Relaxed structures from a DFT study of the reaction O-H* + InMe3 → O-InMe2* + CH4 (first ligand exchange) on hydroxylated MgO(111), with 13.1 bridging OH per nm²

They can include metastable forms, forms that only their symmetry keeps from distorting, and reference structures, such as a clean host or a free molecule. Many lattices were held, and may come from another functional. Learned potentials proposed many of the starting structures, and made any amorphous part.

A slab (2 C, 29 H, 1 In, 36 Mg and 48 O atoms), relaxed in r2SCAN+rVV10 with the first 36 atoms held:
116
Lattice="10.2758 0 0 -5.1379 8.8991 0 0 0 25" pbc="T T F"
H 0.854 1.482 6
H 5.992 1.482 6
H 3.423 2.966 6
H 8.561 2.966 6
H 0.854 4.449 6
H 5.992 4.449 6
H -1.714 5.932 6
H 3.423 5.932 6
H 0.854 7.415 6
H 5.992 7.415 6
H -1.714 8.898 6
H 3.424 8.898 6
O 0.855 1.48 6.954
O 5.993 1.48 6.954
O 3.424 2.963 6.954
O 8.562 2.963 6.954
O 0.855 4.446 6.954
O 5.993 4.446 6.954
O -1.714 5.929 6.954
O 3.424 5.929 6.954
O 0.855 7.412 6.954
O 5.993 7.412 6.954
O -1.714 8.896 6.954
O 3.424 8.896 6.954
Mg 2.567 1.48 8.016
Mg 7.705 1.48 8.016
Mg -0.002 2.963 8.016
Mg 5.136 2.963 8.016
Mg 2.567 4.446 8.016
Mg 7.705 4.446 8.016
Mg -0.002 5.93 8.016
Mg 5.136 5.93 8.016
Mg -2.57 7.413 8.016
Mg 2.567 7.413 8.016
Mg -0.002 8.896 8.016
Mg 5.136 8.896 8.016
O 4.282 1.476 9.229
O 9.416 1.482 9.231
O 1.711 2.966 9.232
O 6.85 2.962 9.231
O -0.86 4.447 9.233
O 4.279 4.447 9.231
O 1.711 5.931 9.236
O 6.846 5.929 9.233
O -0.856 7.412 9.231
O 4.276 7.414 9.234
O -3.428 8.895 9.228
O 1.713 8.893 9.239
Mg 8.561 0.003 10.448
Mg 0.85 1.478 10.438
Mg 3.424 2.955 10.43
Mg 0.847 4.442 10.434
Mg 5.999 4.443 10.439
Mg -1.718 5.928 10.447
Mg 3.426 5.934 10.433
Mg -4.279 7.413 10.441
Mg 0.852 7.416 10.444
Mg -1.712 8.892 10.439
Mg 5.999 1.482 10.452
Mg 8.553 2.962 10.455
O 10.273 0.002 11.639
O 2.567 1.477 11.635
O 5.134 2.958 11.63
O 0 5.925 11.649
O -2.564 7.408 11.642
O 7.703 1.48 11.663
O -0.001 2.965 11.65
O 7.701 4.447 11.655
O 2.575 4.457 11.651
O 5.116 5.938 11.652
O 2.57 7.4 11.685
O 0.004 8.891 11.659
Mg 4.299 4.421 12.807
Mg 1.701 5.899 12.823
Mg -3.411 8.896 12.848
Mg 6.85 0.012 12.893
Mg 4.281 1.479 12.862
Mg 9.411 1.482 12.876
Mg 1.707 2.95 12.859
Mg 6.815 3.01 12.931
Mg -0.86 4.439 12.879
Mg 6.846 5.905 12.892
Mg -0.848 7.405 12.87
Mg 4.307 7.428 12.855
O 0.859 1.468 13.92
O 5.982 1.478 13.937
O 3.416 2.974 13.88
O 8.56 2.961 13.938
O 0.875 4.446 13.913
O -1.693 5.932 13.932
O -4.268 7.428 13.894
O -1.696 8.889 13.925
O 3.432 8.874 13.939
O 5.932 4.487 13.979
O 0.923 7.374 13.952
O 3.485 5.966 14.164
H 2.869 6.532 14.651
H 3.419 2.957 14.836
H -4.234 7.539 14.842
H 3.376 0.032 14.878
H 8.613 0.088 14.887
H 0.879 1.5 14.875
H 5.931 1.585 14.885
H 8.512 3.03 14.889
H 0.903 4.448 14.868
H -1.819 5.882 14.878
H 0.66 7.42 14.871
In 4.994 5.119 15.671
H 4.245 2.611 16.716
H 2.835 3.684 16.729
H -3.415 6.973 16.667
H 5.237 7.673 16.792
C 3.916 3.64 16.897
C 5.815 6.748 16.9
H 4.091 3.858 17.954
H 5.766 6.455 17.952

A slab (2 C, 29 H, 1 In, 36 Mg and 48 O atoms), relaxed in r2SCAN+rVV10 with the first 36 atoms held:
116
Lattice="10.2758 0 0 -5.1379 8.8991 0 0 0 25" pbc="T T F"
H 0.854 1.482 6
H 5.992 1.482 6
H 3.423 2.966 6
H 8.561 2.966 6
H 0.854 4.449 6
H 5.992 4.449 6
H -1.714 5.932 6
H 3.423 5.932 6
H 0.854 7.415 6
H 5.992 7.415 6
H -1.714 8.898 6
H 3.424 8.898 6
O 0.855 1.48 6.954
O 5.993 1.48 6.954
O 3.424 2.963 6.954
O 8.562 2.963 6.954
O 0.855 4.446 6.954
O 5.993 4.446 6.954
O -1.714 5.929 6.954
O 3.424 5.929 6.954
O 0.855 7.412 6.954
O 5.993 7.412 6.954
O -1.714 8.896 6.954
O 3.424 8.896 6.954
Mg 2.567 1.48 8.016
Mg 7.705 1.48 8.016
Mg -0.002 2.963 8.016
Mg 5.136 2.963 8.016
Mg 2.567 4.446 8.016
Mg 7.705 4.446 8.016
Mg -0.002 5.93 8.016
Mg 5.136 5.93 8.016
Mg -2.57 7.413 8.016
Mg 2.567 7.413 8.016
Mg -0.002 8.896 8.016
Mg 5.136 8.896 8.016
O 4.282 1.477 9.229
O 9.416 1.482 9.231
O 1.71 2.966 9.232
O 6.85 2.962 9.231
O -0.86 4.447 9.233
O 4.279 4.447 9.231
O 1.711 5.931 9.236
O 6.846 5.929 9.233
O -0.856 7.412 9.231
O 4.276 7.414 9.234
O -3.428 8.895 9.228
O 1.713 8.893 9.239
Mg 8.561 0.003 10.447
Mg 0.85 1.478 10.438
Mg 3.424 2.955 10.43
Mg 0.847 4.442 10.435
Mg 5.999 4.443 10.439
Mg -1.718 5.928 10.447
Mg 3.425 5.934 10.432
Mg -4.279 7.413 10.441
Mg 0.852 7.416 10.445
Mg -1.712 8.892 10.439
Mg 5.999 1.482 10.451
Mg 8.553 2.962 10.455
O 10.273 0.002 11.639
O 2.567 1.477 11.634
O 5.134 2.959 11.63
O 0 5.924 11.649
O -2.564 7.408 11.643
O 7.702 1.479 11.663
O -0.002 2.964 11.651
O 7.7 4.447 11.656
O 2.575 4.456 11.651
O 5.116 5.937 11.652
O 2.571 7.401 11.685
O 0.003 8.891 11.659
Mg 4.299 4.421 12.805
Mg 1.701 5.898 12.827
Mg -3.412 8.896 12.849
Mg 6.849 0.012 12.893
Mg 4.28 1.48 12.861
Mg 9.41 1.482 12.877
Mg 1.705 2.95 12.859
Mg 6.813 3.011 12.932
Mg -0.861 4.439 12.881
Mg 6.845 5.905 12.894
Mg -0.848 7.405 12.87
Mg 4.308 7.427 12.853
O 0.857 1.467 13.92
O 5.981 1.478 13.937
O 3.415 2.975 13.879
O 8.558 2.96 13.938
O 0.874 4.444 13.914
O -1.694 5.932 13.933
O -4.269 7.427 13.895
O -1.697 8.89 13.925
O 3.431 8.87 13.94
O 5.929 4.488 13.981
O 0.92 7.375 13.952
O 3.478 5.965 14.161
H 2.882 6.555 14.644
H 3.419 2.952 14.834
H -4.239 7.536 14.844
H 3.378 0.032 14.878
H 8.62 0.093 14.887
H 0.879 1.502 14.875
H 5.932 1.583 14.886
H 8.502 3.035 14.889
H 0.912 4.45 14.869
H -1.813 5.888 14.88
H 0.664 7.423 14.872
In 4.979 5.111 15.671
H 4.253 2.583 16.691
H 2.841 3.653 16.742
H -3.469 6.982 16.717
H 5.18 7.681 16.751
C 3.926 3.609 16.892
C 5.752 6.759 16.906
H 4.117 3.812 17.949
H 5.653 6.488 17.96
